Relaxed structures: P6222 TaGe2(0001) on P6222 NbGe2(0001)

1 cell of TaGe2(0001) on 1 of NbGe2(0001), with [1-210] along [11-20]; the film is strained by +0.2% and +0.2% in the plane and +0.1% along its normal. The learned potential PET-MAD placed the film on the substrate, for up to three pairs of terminations. DFT then relaxed up to 6 Å on each side of the interface, with the rest of the substrate held and the rest of the film rigid, and the same atoms of each slab alone.

The interface (24 Ge, 6 Nb and 6 Ta atoms), relaxed in r2SCAN+rVV10:
36
Lattice="4.9569 0 0 -2.4785 4.2928 0 0 0 38.4" pbc="T T F"
Ge 0.006 1.468 6.807
Ge 2.458 2.823 6.8
Nb 2.479 0 7.032
Ge 3.76 0.718 9.136
Ge -1.288 3.57 9.129
Nb 1.235 2.145 9.183
Ge 1.214 0.701 11.4
Nb -1.239 2.146 11.4
Ge 1.265 3.592 11.4
Ge 0.011 1.406 13.657
Ge 2.467 2.885 13.657
Nb 0 4.292 13.667
Ge 3.744 0.703 15.898
Nb 1.239 2.145 15.942
Ge -1.266 3.586 15.898
Ge 1.203 0.663 18.146
Ge 1.276 3.626 18.146
Nb 3.718 2.145 18.185
Ge 0.057 1.46 20.394
Ge 2.422 2.829 20.394
Ta 0 4.291 20.406
Ge 2.537 1.438 22.632
Ge -0.058 2.851 22.633
Ta 2.479 4.291 22.614
Ta 1.24 2.143 24.837
Ge 3.718 0.744 24.878
Ge -1.24 3.542 24.88
Ge -0.017 1.44 27.11
Ge 2.496 2.842 27.114
Ta 0 4.291 27.108
Ge 2.526 1.419 29.335
Ge -0.048 2.866 29.329
Ta 2.477 4.288 29.342
Ta 1.242 2.155 31.412
Ge 3.707 0.703 31.671
Ge -1.196 3.602 31.668

The strained slab of P6222 TaGe2(0001) alone (12 Ge and 6 Ta atoms), relaxed in r2SCAN+rVV10:
18
Lattice="4.9569 0 0 -2.4785 4.2928 0 0 0 25.6" pbc="T T F"
Ge 0.023 1.266 6.947
Ge 2.458 3.007 6.952
Ta 0.002 4.289 7.32
Ge 2.511 1.5 9.376
Ge -0.031 2.784 9.375
Ta 2.479 4.289 9.47
Ge 3.693 0.738 11.66
Ta 1.24 2.142 11.681
Ge -1.214 3.545 11.66
Ge -0.017 1.439 13.92
Ge 2.496 2.841 13.924
Ta 0 4.289 13.918
Ge 2.527 1.417 16.146
Ge -0.048 2.865 16.139
Ta 2.478 4.286 16.152
Ta 1.242 2.154 18.222
Ge 3.707 0.702 18.481
Ge -1.195 3.6 18.478
